Relaxed surfaces of Li2CuCoO4 (Imma)

Miller indices refer to the conventional cell with roughly a = 5.7 Å, b = 5.8 Å, c = 8.2 Å. A slab's termination, or an adsorbate's site, needn't be the most stable one. Unless it was free, the lattice is the bulk crystal's, which may come from another functional.

A (110) slab (12 Co, 12 Cu, 24 Li and 48 O atoms), relaxed in r2SCAN:
96
Lattice="8.0741 0 0 0 8.0723 0 0 0 24.4323" pbc="T T F"
O 6.022 2.117 7.072
O 4.267 3.904 7.054
Cu 6.129 4.016 7.052
O 1.985 6.153 7.072
O 0.23 7.94 7.054
Cu 2.092 8.052 7.052
O 3.979 0.097 7.154
Li 6.2 0.053 7.174
Li 0.038 1.963 7.183
Co 4.145 2.037 7.224
Li 2.163 4.089 7.174
O 8.016 4.134 7.154
Li 4.075 6 7.183
Co 0.108 6.073 7.224
O 2.178 1.901 7.286
O 6.215 5.938 7.286
O 4.025 1.965 9.108
O 8.062 6.002 9.108
Li 0.15 0.001 9.18
Co 2.117 1.983 9.185
Li 6.16 2.082 9.177
O 2.078 3.921 9.172
Cu 0.079 4.018 9.182
Li 4.187 4.037 9.18
Co 6.154 6.019 9.185
Li 2.123 6.118 9.177
O 6.115 7.957 9.172
Cu 4.116 8.054 9.182
O 2.171 0.12 9.303
O 0.203 2.048 9.283
O 6.208 4.156 9.303
O 4.24 6.084 9.283
O 2.044 2.082 11.105
O 6.081 6.118 11.105
Li 2.148 0.006 11.227
Cu 6.19 0.01 11.186
Co 0.13 2.02 11.208
Li 4.172 2.031 11.221
O 0.184 3.931 11.164
Cu 2.153 4.047 11.186
Li 6.185 4.043 11.227
Li 0.135 6.067 11.221
Co 4.167 6.057 11.208
O 4.221 7.967 11.164
O 0.086 0.112 11.253
O 6.287 1.979 11.31
O 4.123 4.148 11.253
O 2.25 6.015 11.31
O 0.052 1.979 13.122
O 4.089 6.015 13.122
Cu 0.149 0.01 13.247
Li 4.191 0.006 13.205
O 6.254 0.112 13.179
Li 2.167 2.031 13.211
Co 6.209 2.02 13.224
Li 0.154 4.043 13.205
Cu 4.186 4.047 13.247
O 2.217 4.148 13.179
Co 2.172 6.057 13.224
Li 6.204 6.067 13.211
O 4.295 2.082 13.328
O 6.155 3.931 13.268
O 0.258 6.118 13.328
O 2.118 7.967 13.268
O 4.169 0.12 15.129
O 6.136 2.048 15.149
O 0.132 4.156 15.129
O 2.099 6.084 15.149
Co 4.223 1.983 15.247
Co 0.185 6.019 15.247
Li 6.189 0.001 15.253
O 2.314 1.965 15.324
Li 0.179 2.082 15.255
O 4.261 3.921 15.26
Li 2.152 4.037 15.253
Cu 6.26 4.018 15.251
O 6.351 6.002 15.324
Li 4.216 6.118 15.255
O 0.224 7.957 15.26
Cu 2.223 8.054 15.251
O 4.161 1.901 17.146
O 0.124 5.938 17.146
Co 2.194 2.037 17.209
Li 6.301 1.963 17.249
Li 2.264 6 17.249
Co 6.231 6.073 17.209
Li 0.139 0.053 17.259
O 2.36 0.097 17.279
Li 4.176 4.089 17.259
O 6.397 4.134 17.279
O 0.318 2.117 17.36
O 2.072 3.904 17.379
Cu 0.21 4.016 17.38
O 4.355 6.153 17.36
O 6.109 7.94 17.379
Cu 4.247 8.052 17.38

A (001) slab (8 Co, 8 Cu, 16 Li and 32 O atoms, net moment 4 μB), relaxed in r2SCAN with the first 32 atoms held:
64
Lattice="5.6726 0 0 0 5.7456 0 0 0 28.4133" pbc="T T F"
O 1.472 4.309 11.106
O 4.201 4.309 11.106
Li 0 0 11.212
Cu 2.836 0 11.212
Li 0 2.873 11.212
Cu 2.836 2.873 11.212
O 1.472 1.436 11.317
O 4.201 1.436 11.317
O 2.836 0.143 13.189
Co 1.418 1.436 13.23
Co 4.254 1.436 13.23
O 2.836 2.73 13.189
Li 1.418 4.309 13.23
Li 4.254 4.309 13.23
O 0 0.143 13.271
O 0 2.73 13.271
O 1.365 1.436 15.142
O 4.308 1.436 15.142
Cu 0 0 15.248
Li 2.836 0 15.248
Cu 0 2.873 15.248
Li 2.836 2.873 15.248
O 1.365 4.309 15.353
O 4.308 4.309 15.353
O 0 3.015 17.225
O 0 5.603 17.225
Li 1.418 1.436 17.266
Li 4.254 1.436 17.266
O 2.836 3.015 17.307
Co 1.418 4.309 17.266
Co 4.254 4.309 17.266
O 2.836 5.603 17.307
O 1.269 1.436 7.037
O 4.403 1.436 7.037
Cu 0 0.031 7.062
Cu 0 2.842 7.062
Li 2.836 0.083 7.17
Li 2.836 2.79 7.17
O 1.267 4.309 7.29
O 4.406 4.309 7.29
Li 1.353 1.436 9.159
Li 4.319 1.436 9.159
O 2.836 3.023 9.202
Co 1.386 4.309 9.198
Co 4.286 4.309 9.198
O 2.836 5.596 9.202
O 0 3.049 9.294
O 0 5.569 9.294
O 1.472 4.309 19.181
O 4.2 4.309 19.181
Li 0 2.882 19.307
Cu 2.836 2.883 19.3
Li 0 5.737 19.307
Cu 2.836 5.735 19.3
O 1.479 1.436 19.373
O 4.193 1.436 19.373
O 2.836 0.148 21.291
Co 1.391 1.436 21.251
Co 4.281 1.436 21.251
O 2.836 2.724 21.291
Li 1.339 4.309 21.304
Li 4.334 4.309 21.304
O 0 0.174 21.359
O 0 2.699 21.359

A (211) slab (20 Co, 20 Cu, 40 Li and 80 O atoms), relaxed in r2SCAN with the first 72 atoms held:
160
Lattice="9.9083 0 0 -3.2449 10.9464 0 0 0 27.5437" pbc="T T F"
Cu 3.288 0.938 11.329
Li 8.242 0.938 11.329
Li 2.477 3.675 11.329
Li 7.431 3.675 11.329
Cu 1.666 6.411 11.329
Li 6.62 6.411 11.329
Li 0.855 9.148 11.329
Li 5.809 9.148 11.329
O 0.095 0.016 11.888
O 4.982 0.057 11.863
O 4.207 2.594 11.922
O -1.528 5.489 11.888
O 3.359 5.53 11.863
O 2.585 8.067 11.922
O -0.747 2.649 12.013
O -2.369 8.122 12.013
Co 0.811 1.673 12.542
Co 5.765 1.673 12.542
Cu 0 4.41 12.542
Li 4.954 4.41 12.542
Co -0.811 7.146 12.542
Co 4.143 7.146 12.542
Cu -1.622 9.883 12.542
Li 3.332 9.883 12.542
O 2.369 0.697 13.071
O 0.747 6.17 13.071
O 7.324 0.752 13.163
O 1.528 3.33 13.196
O 6.549 3.289 13.221
O 5.701 6.225 13.163
O -0.095 8.803 13.196
O 4.927 8.762 13.221
Li 3.288 2.408 13.755
Cu 8.242 2.408 13.755
Li 2.477 5.144 13.755
Li 7.431 5.144 13.755
Li 1.666 7.881 13.755
Cu 6.62 7.881 13.755
Li 0.855 10.618 13.755
Li 5.809 10.618 13.755
O 0.028 1.527 14.289
O 5.049 1.486 14.314
O -0.747 4.063 14.347
O -1.595 7 14.289
O 3.426 6.959 14.314
O -2.369 9.537 14.347
O 4.207 4.119 14.439
O 2.585 9.592 14.439
Li 1.622 0.406 14.968
Cu 6.577 0.406 14.968
Co 0.811 3.143 14.968
Co 5.765 3.143 14.968
Li 0 5.879 14.968
Cu 4.954 5.879 14.968
Co -0.811 8.616 14.968
Co 4.143 8.616 14.968
O 7.324 2.166 15.497
O 5.701 7.64 15.497
O 2.369 2.222 15.588
O 1.595 4.759 15.647
O 6.482 4.799 15.622
O 0.747 7.695 15.588
O -0.028 10.232 15.647
O 4.86 10.273 15.622
Li 4.1 1.141 16.181
Li 9.054 1.141 16.181
Cu 3.288 3.878 16.181
Li 8.242 3.878 16.181
Li 2.477 6.614 16.181
Li 7.431 6.614 16.181
Cu 1.666 9.351 16.181
Li 6.62 9.351 16.181
O 2.83 5.142 7.112
O 1.202 10.621 7.115
Li 5.212 1.444 7.749
Li 3.598 6.908 7.738
Co 2.589 9.864 7.734
Co 4.194 4.391 7.776
O 5.733 3.31 8.23
O 4.105 8.775 8.233
O 6.684 0.422 8.463
O 5.073 5.898 8.463
Li 1.906 5.048 8.848
Cu 6.759 4.953 8.783
Cu 5.128 10.424 8.789
Li 7.612 2.25 8.905
Li 5.988 7.723 8.903
Li 0.294 10.523 8.858
Li 2.658 2.277 9.251
Li 1.041 7.758 9.253
O 9.274 1.103 9.363
O 8.339 4.064 9.429
O 7.657 6.577 9.361
O 6.711 9.537 9.43
O 4.22 1.223 9.543
O 3.43 4.003 9.486
O 2.595 6.694 9.543
O 1.821 9.481 9.476
Co 0.74 0.165 10.108
Li -0.145 2.894 10.132
Cu 5.038 2.977 10.101
Co -0.879 5.639 10.109
Li -1.769 8.369 10.131
Cu 3.415 8.451 10.106
Co 5.824 0.215 10.151
Co 4.199 5.69 10.153
O 0.753 4.746 10.638
O -0.869 10.219 10.635
O 1.586 1.836 10.753
O 6.505 1.862 10.788
O 5.658 4.692 10.76
O -0.034 7.31 10.754
O 4.884 7.337 10.79
O 4.039 10.168 10.762
O 4.968 2.982 16.692
O -1.501 8.447 16.75
O 3.346 8.455 16.692
O 5.84 0.04 16.787
O 0.121 2.974 16.75
O 4.218 5.513 16.787
O 0.86 0.184 17.006
O -0.763 5.658 17.007
Li 6.543 1.846 17.421
Cu 1.667 1.888 17.442
Co 5.789 4.56 17.387
Li 4.92 7.319 17.421
Cu 0.044 7.362 17.442
Co 4.166 10.033 17.387
Co 0.813 4.643 17.494
Co -0.81 10.116 17.494
O 7.295 3.636 17.816
O 5.673 9.11 17.816
O 3.172 0.781 17.938
O 1.55 6.255 17.938
O 8.182 0.694 18.036
O 2.373 3.64 17.952
O 6.56 6.167 18.036
O 0.75 9.113 17.952
Li 4.131 2.529 18.661
Li 8.845 2.671 18.693
Cu 8.235 5.243 18.651
Li 3.255 5.356 18.654
Li 2.509 8.001 18.661
Li 7.223 8.144 18.693
Cu 6.612 10.716 18.651
Li 1.633 10.829 18.654
O -0.047 4.33 18.98
O -1.67 9.803 18.98
O 5.059 4.304 19.14
O 3.436 9.778 19.14
O 5.793 1.584 19.358
O 4.17 7.057 19.358
Co 7.369 0.575 19.761
Co 5.746 6.048 19.762
Cu 6.476 3.238 19.881
Cu 4.853 8.711 19.881
O 7.209 4.945 20.228
O 5.586 10.419 20.228
O 7.894 2.178 20.371
O 6.271 7.651 20.371

A (211) slab (20 Co, 20 Cu, 40 Li and 80 O atoms), relaxed in r2SCAN with the first 72 atoms held:
160
Lattice="9.9083 0 0 -3.2449 10.9464 0 0 0 27.5437" pbc="T T F"
Cu 3.288 0.938 11.329
Li 8.242 0.938 11.329
Li 2.477 3.675 11.329
Li 7.431 3.675 11.329
Cu 1.666 6.411 11.329
Li 6.62 6.411 11.329
Li 0.855 9.148 11.329
Li 5.809 9.148 11.329
O 0.095 0.016 11.888
O 4.982 0.057 11.863
O 4.207 2.594 11.922
O -1.528 5.489 11.888
O 3.359 5.53 11.863
O 2.585 8.067 11.922
O -0.747 2.649 12.013
O -2.369 8.122 12.013
Co 0.811 1.673 12.542
Co 5.765 1.673 12.542
Cu 0 4.41 12.542
Li 4.954 4.41 12.542
Co -0.811 7.146 12.542
Co 4.143 7.146 12.542
Cu -1.622 9.883 12.542
Li 3.332 9.883 12.542
O 2.369 0.697 13.071
O 0.747 6.17 13.071
O 7.324 0.752 13.163
O 1.528 3.33 13.196
O 6.549 3.289 13.221
O 5.701 6.225 13.163
O -0.095 8.803 13.196
O 4.927 8.762 13.221
Li 3.288 2.408 13.755
Cu 8.242 2.408 13.755
Li 2.477 5.144 13.755
Li 7.431 5.144 13.755
Li 1.666 7.881 13.755
Cu 6.62 7.881 13.755
Li 0.855 10.618 13.755
Li 5.809 10.618 13.755
O 0.028 1.527 14.289
O 5.049 1.486 14.314
O -0.747 4.063 14.347
O -1.595 7 14.289
O 3.426 6.959 14.314
O -2.369 9.537 14.347
O 4.207 4.119 14.439
O 2.585 9.592 14.439
Li 1.622 0.406 14.968
Cu 6.577 0.406 14.968
Co 0.811 3.143 14.968
Co 5.765 3.143 14.968
Li 0 5.879 14.968
Cu 4.954 5.879 14.968
Co -0.811 8.616 14.968
Co 4.143 8.616 14.968
O 7.324 2.166 15.497
O 5.701 7.64 15.497
O 2.369 2.222 15.588
O 1.595 4.759 15.647
O 6.482 4.799 15.622
O 0.747 7.695 15.588
O -0.028 10.232 15.647
O 4.86 10.273 15.622
Li 4.1 1.141 16.181
Li 9.054 1.141 16.181
Cu 3.288 3.878 16.181
Li 8.242 3.878 16.181
Li 2.477 6.614 16.181
Li 7.431 6.614 16.181
Cu 1.666 9.351 16.181
Li 6.62 9.351 16.181
O 2.826 5.141 7.112
O 1.2 10.62 7.114
Li 5.21 1.445 7.749
Li 3.595 6.91 7.738
Co 2.586 9.864 7.734
Co 4.19 4.391 7.775
O 5.733 3.313 8.231
O 4.105 8.779 8.233
O 6.681 0.423 8.461
O 5.069 5.899 8.461
Cu 6.754 4.952 8.792
Cu 5.123 10.424 8.797
Li 7.61 2.247 8.915
Li 1.903 5.046 8.853
Li 5.985 7.72 8.913
Li 0.291 10.522 8.861
Li 2.658 2.277 9.251
Li 1.041 7.757 9.252
O 9.264 1.103 9.373
O 8.332 4.066 9.436
O 7.647 6.577 9.371
O 6.705 9.539 9.437
O 4.221 1.223 9.54
O 3.429 4.003 9.486
O 2.596 6.694 9.541
O 1.819 9.481 9.476
Co 0.737 0.164 10.115
Li -0.145 2.893 10.139
Cu 5.035 2.975 10.102
Co -0.883 5.638 10.116
Li -1.768 8.368 10.138
Cu 3.412 8.449 10.107
Co 5.822 0.214 10.15
Co 4.197 5.69 10.152
O 0.752 4.748 10.633
O -0.87 10.221 10.63
O 1.586 1.835 10.749
O -0.034 7.31 10.749
O 6.504 1.862 10.786
O 5.657 4.693 10.754
O 4.882 7.337 10.787
O 4.038 10.168 10.756
O 0.112 2.969 16.745
O 4.973 2.982 16.694
O -1.511 8.442 16.745
O 3.35 8.455 16.694
O 5.843 0.046 16.783
O 4.22 5.519 16.782
O 0.861 0.171 16.979
O -0.762 5.644 16.98
Li 6.53 1.845 17.421
Co 5.778 4.569 17.392
Li 4.908 7.318 17.421
Co 4.155 10.042 17.392
Cu 1.65 1.878 17.453
Co 0.803 4.64 17.488
Cu 0.027 7.351 17.453
Co -0.82 10.113 17.488
O 7.284 3.649 17.844
O 5.662 9.122 17.844
O 3.161 0.775 17.945
O 2.374 3.637 17.948
O 1.538 6.248 17.945
O 0.751 9.111 17.948
O 8.168 0.717 18.069
O 6.546 6.19 18.069
Li 4.091 2.529 18.64
Li 3.219 5.356 18.646
Li 2.468 8.002 18.641
Li 1.597 10.829 18.647
Li 8.873 2.658 18.66
Cu 8.23 5.216 18.676
Li 7.25 8.131 18.661
Cu 6.608 10.69 18.675
O -0.05 4.311 18.978
O -1.672 9.784 18.978
O 5.038 4.329 19.126
O 3.416 9.803 19.126
O 5.776 1.588 19.348
O 4.153 7.061 19.348
Co 7.356 0.603 19.749
Co 5.732 6.076 19.75
Cu 6.45 3.255 19.876
Cu 4.827 8.728 19.877
O 7.895 2.19 20.327
O 7.138 4.951 20.289
O 6.272 7.663 20.329
O 5.516 10.425 20.289

A (103) slab (20 Co, 20 Cu, 40 Li and 80 O atoms, net moment 2.5 μB), relaxed in r2SCAN with the first 56 atoms held:
160
Lattice="5.7456 0 0 0 18.8354 0 0 0 26.3309" pbc="T T F"
Li 1.436 3.876 11.397
Co 4.309 3.876 11.397
Li 0 8.585 11.397
Li 2.873 8.585 11.397
Co 1.436 13.294 11.397
Li 4.309 13.294 11.397
Li 0 18.003 11.397
Li 2.873 18.003 11.397
O 4.309 7.21 11.932
O 1.436 16.628 11.932
O 3.015 2.577 11.967
O 5.603 2.577 11.967
O 0.143 11.995 11.967
O 2.73 11.995 11.967
O 1.436 7.3 12.123
O 4.309 16.718 12.123
Li 1.436 1.313 12.612
Co 4.309 1.313 12.612
Cu 0 6.022 12.612
Cu 2.873 6.022 12.612
Co 1.436 10.731 12.612
Li 4.309 10.731 12.612
Cu 0 15.44 12.612
Cu 2.873 15.44 12.612
O 4.309 4.744 13.102
O 1.436 14.162 13.102
O 3.015 0.05 13.257
O 5.603 0.05 13.257
O 1.436 4.835 13.293
O 0.143 9.467 13.257
O 2.73 9.467 13.257
O 4.309 14.252 13.293
Li 0 3.46 13.828
Li 2.873 3.46 13.828
Co 1.436 8.168 13.828
Li 4.309 8.168 13.828
Li 0 12.877 13.828
Li 2.873 12.877 13.828
Li 1.436 17.586 13.828
Co 4.309 17.586 13.828
O 4.309 2.085 14.363
O 0.143 6.869 14.399
O 2.73 6.869 14.399
O 1.436 11.502 14.363
O 3.015 16.287 14.399
O 5.603 16.287 14.399
O 1.436 2.175 14.554
O 4.309 11.593 14.554
Cu 0 0.897 15.044
Cu 2.873 0.897 15.044
Co 1.436 5.606 15.044
Li 4.309 5.606 15.044
Cu 0 10.315 15.044
Cu 2.873 10.315 15.044
Li 1.436 15.023 15.044
Co 4.309 15.023 15.044
O 5.725 2.815 7.006
O 2.894 12.332 7.045
O 4.325 17.204 7.138
Li 4.378 1.439 7.335
O 4.344 7.931 7.324
O 1.46 17.362 7.364
Li 1.478 11.176 7.625
Cu 0.005 16.169 7.649
Cu 0.065 6.843 7.731
Cu 2.972 6.785 7.703
Cu 2.908 16.164 7.658
Co 1.196 1.96 7.801
Co 4.084 11.419 7.796
O 1.508 5.789 8.05
O 4.342 15.058 8.169
O 2.706 0.824 8.331
O 5.605 10.259 8.347
O 0.088 0.658 8.437
O 2.963 10.098 8.429
O 1.453 15.142 8.404
Li 5.599 4.111 8.49
O 4.281 5.573 8.536
Li 2.826 13.626 8.563
Li 4.249 18.244 8.872
Li 2.806 4.356 8.976
Co 4.327 8.929 8.952
Li 5.699 13.794 9.009
Co 1.447 18.31 8.983
Li 1.418 8.956 9.164
O 1.464 2.939 9.381
O 4.341 12.343 9.418
O 3.043 7.683 9.608
O 5.63 7.68 9.574
O 4.308 3.019 9.709
O 1.433 12.425 9.679
O 0.216 17.131 9.687
O 2.734 17.15 9.692
Cu 2.884 1.726 10.12
Li 1.418 6.392 10.114
Cu 0.003 11.146 10.137
Li 4.275 15.862 10.121
Cu 5.723 1.715 10.155
Co 4.312 6.419 10.163
Cu 2.865 11.138 10.167
Co 1.453 15.87 10.194
O 1.442 0.481 10.639
O 4.315 9.875 10.648
O 3.002 5.175 10.83
O 5.604 5.178 10.844
O 0.141 14.584 10.818
O 2.725 14.581 10.82
O 4.303 0.557 10.877
O 1.431 9.961 10.873
O 4.319 18.458 15.532
O 2.706 4.312 15.551
O 1.434 9.03 15.555
O 5.566 13.716 15.57
O 0.133 4.376 15.689
O 4.329 9.107 15.718
O 3.013 13.768 15.691
O 1.455 18.568 15.754
Li 0.051 7.719 16.12
Co 1.435 3.088 16.23
Co 4.305 12.486 16.245
Li 1.405 12.606 16.197
Li 2.927 17.217 16.182
Li 4.28 3.131 16.26
Li 2.872 7.729 16.26
Li 0.025 17.182 16.25
O 0.104 1.776 16.837
O 2.73 1.803 16.815
O 1.488 6.358 16.811
O 4.329 15.788 16.802
O 3.006 11.154 16.92
O 5.602 11.184 16.857
O 1.37 15.829 17.004
O 4.227 6.425 17.057
Li 4.396 0.43 17.373
Li 1.511 9.836 17.375
Co 4.339 9.893 17.454
Co 1.454 0.608 17.593
Cu 2.878 5.201 17.557
Cu 5.733 5.214 17.574
Cu 5.743 14.632 17.566
Cu 2.869 14.652 17.568
O 1.473 3.987 17.907
O 4.319 13.339 17.971
O 4.261 4.001 18.115
O 1.417 13.416 18.108
O 0.236 18.069 18.109
O 3.082 8.667 18.174
O 2.844 18.324 18.155
O 5.664 9.012 18.361
Li 0.044 12.297 18.431
Li 2.823 12.337 18.444
Co 1.682 16.957 18.442
Co 4.566 7.553 18.484
Li 0.061 2.798 18.613
Li 2.8 2.771 18.626
Li 1.443 7.638 18.623
Li 4.302 17.071 18.598
O 1.414 1.524 19.051
O 0 6.448 19.111
O 2.86 15.863 19.108

A (103) slab (20 Co, 20 Cu, 40 Li and 80 O atoms, net moment 7.6 μB), relaxed in r2SCAN with the first 56 atoms held:
160
Lattice="5.7456 0 0 0 18.8354 0 0 0 26.3309" pbc="T T F"
Li 1.436 3.876 11.397
Co 4.309 3.876 11.397
Li 0 8.585 11.397
Li 2.873 8.585 11.397
Co 1.436 13.294 11.397
Li 4.309 13.294 11.397
Li 0 18.003 11.397
Li 2.873 18.003 11.397
O 4.309 7.21 11.932
O 1.436 16.628 11.932
O 3.015 2.577 11.967
O 5.603 2.577 11.967
O 0.143 11.995 11.967
O 2.73 11.995 11.967
O 1.436 7.3 12.123
O 4.309 16.718 12.123
Li 1.436 1.313 12.612
Co 4.309 1.313 12.612
Cu 0 6.022 12.612
Cu 2.873 6.022 12.612
Co 1.436 10.731 12.612
Li 4.309 10.731 12.612
Cu 0 15.44 12.612
Cu 2.873 15.44 12.612
O 4.309 4.744 13.102
O 1.436 14.162 13.102
O 3.015 0.05 13.257
O 5.603 0.05 13.257
O 1.436 4.835 13.293
O 0.143 9.467 13.257
O 2.73 9.467 13.257
O 4.309 14.252 13.293
Li 0 3.46 13.828
Li 2.873 3.46 13.828
Co 1.436 8.168 13.828
Li 4.309 8.168 13.828
Li 0 12.877 13.828
Li 2.873 12.877 13.828
Li 1.436 17.586 13.828
Co 4.309 17.586 13.828
O 4.309 2.085 14.363
O 0.143 6.869 14.399
O 2.73 6.869 14.399
O 1.436 11.502 14.363
O 3.015 16.287 14.399
O 5.603 16.287 14.399
O 1.436 2.175 14.554
O 4.309 11.593 14.554
Cu 0 0.897 15.044
Cu 2.873 0.897 15.044
Co 1.436 5.606 15.044
Li 4.309 5.606 15.044
Cu 0 10.315 15.044
Cu 2.873 10.315 15.044
Li 1.436 15.023 15.044
Co 4.309 15.023 15.044
O 0.131 2.845 6.932
O 2.928 12.331 7.046
O 4.315 17.189 7.125
O 4.334 7.925 7.322
Li 4.462 1.514 7.393
O 1.44 17.368 7.365
Co 1.301 1.932 7.745
Cu 0.054 6.828 7.72
Cu 2.971 6.752 7.684
Li 1.487 11.211 7.696
Cu 2.895 16.163 7.655
Cu 5.738 16.168 7.652
Co 4.105 11.407 7.797
O 1.495 5.774 8.073
O 4.33 15.053 8.173
O 2.767 0.844 8.297
O 5.604 10.262 8.337
O 2.964 10.11 8.432
O 1.443 15.142 8.402
O 0.042 0.654 8.489
Li 5.682 4.133 8.519
O 4.279 5.574 8.535
Li 2.834 13.641 8.604
Li 4.243 18.269 8.829
Li 2.796 4.353 9.004
Co 4.322 8.923 8.95
Li 5.7 13.808 9.012
Co 1.432 18.315 8.982
Li 1.429 8.926 9.169
O 4.33 12.33 9.403
O 1.435 2.948 9.468
O 3.045 7.696 9.625
O 5.625 7.686 9.577
O 4.304 3.017 9.7
O 1.433 12.422 9.667
O 0.212 17.131 9.694
O 2.726 17.153 9.681
Cu 2.879 1.737 10.131
Li 1.419 6.389 10.101
Cu 0.005 11.141 10.14
Li 4.275 15.889 10.12
Cu 5.726 1.714 10.169
Co 4.31 6.423 10.166
Cu 2.868 11.136 10.177
Co 1.453 15.87 10.192
O 1.453 0.477 10.643
O 4.32 9.878 10.648
O 3.004 5.178 10.835
O 5.6 5.179 10.844
O 0.142 14.58 10.819
O 2.729 14.576 10.821
O 4.299 0.56 10.885
O 1.432 9.962 10.873
O 1.441 9.033 15.55
O 4.316 18.457 15.529
O 2.699 4.31 15.557
O 5.572 13.719 15.585
O 0.137 4.368 15.671
O 4.332 9.108 15.719
O 3.017 13.766 15.68
O 1.447 18.572 15.751
Li 0.047 7.7 16.136
Co 1.431 3.088 16.229
Co 4.308 12.487 16.247
Li 1.416 12.612 16.198
Li 2.912 17.205 16.198
Li 4.282 3.141 16.266
Li 2.88 7.709 16.256
Li 0.027 17.182 16.262
O 0.104 1.775 16.84
O 2.726 1.793 16.817
O 1.478 6.37 16.816
O 4.332 15.797 16.818
O 3.013 11.136 16.906
O 5.604 11.184 16.864
O 4.246 6.43 17.057
O 1.395 15.871 17.067
Li 4.39 0.416 17.363
Li 1.52 9.828 17.371
Co 4.355 9.885 17.446
Co 1.437 0.594 17.585
Cu 2.876 5.2 17.569
Cu 5.722 5.206 17.589
Cu 0.009 14.627 17.558
Cu 2.883 14.647 17.596
O 1.455 3.979 17.914
O 4.314 13.325 17.975
O 4.262 3.985 18.128
O 1.425 13.406 18.103
O 0.223 18.074 18.088
O 2.799 18.262 18.092
O 3.09 8.659 18.175
O 5.698 9.001 18.335
Li 0.047 12.302 18.438
Li 2.822 12.322 18.434
Co 4.559 7.561 18.516
Co 1.672 16.928 18.517
Li 4.305 17.013 18.529
Li 0.062 2.795 18.609
Li 2.794 2.779 18.609
Li 1.442 7.605 18.559
O 1.421 1.485 19.047
O 5.726 6.465 19.135
O 2.851 15.832 19.166
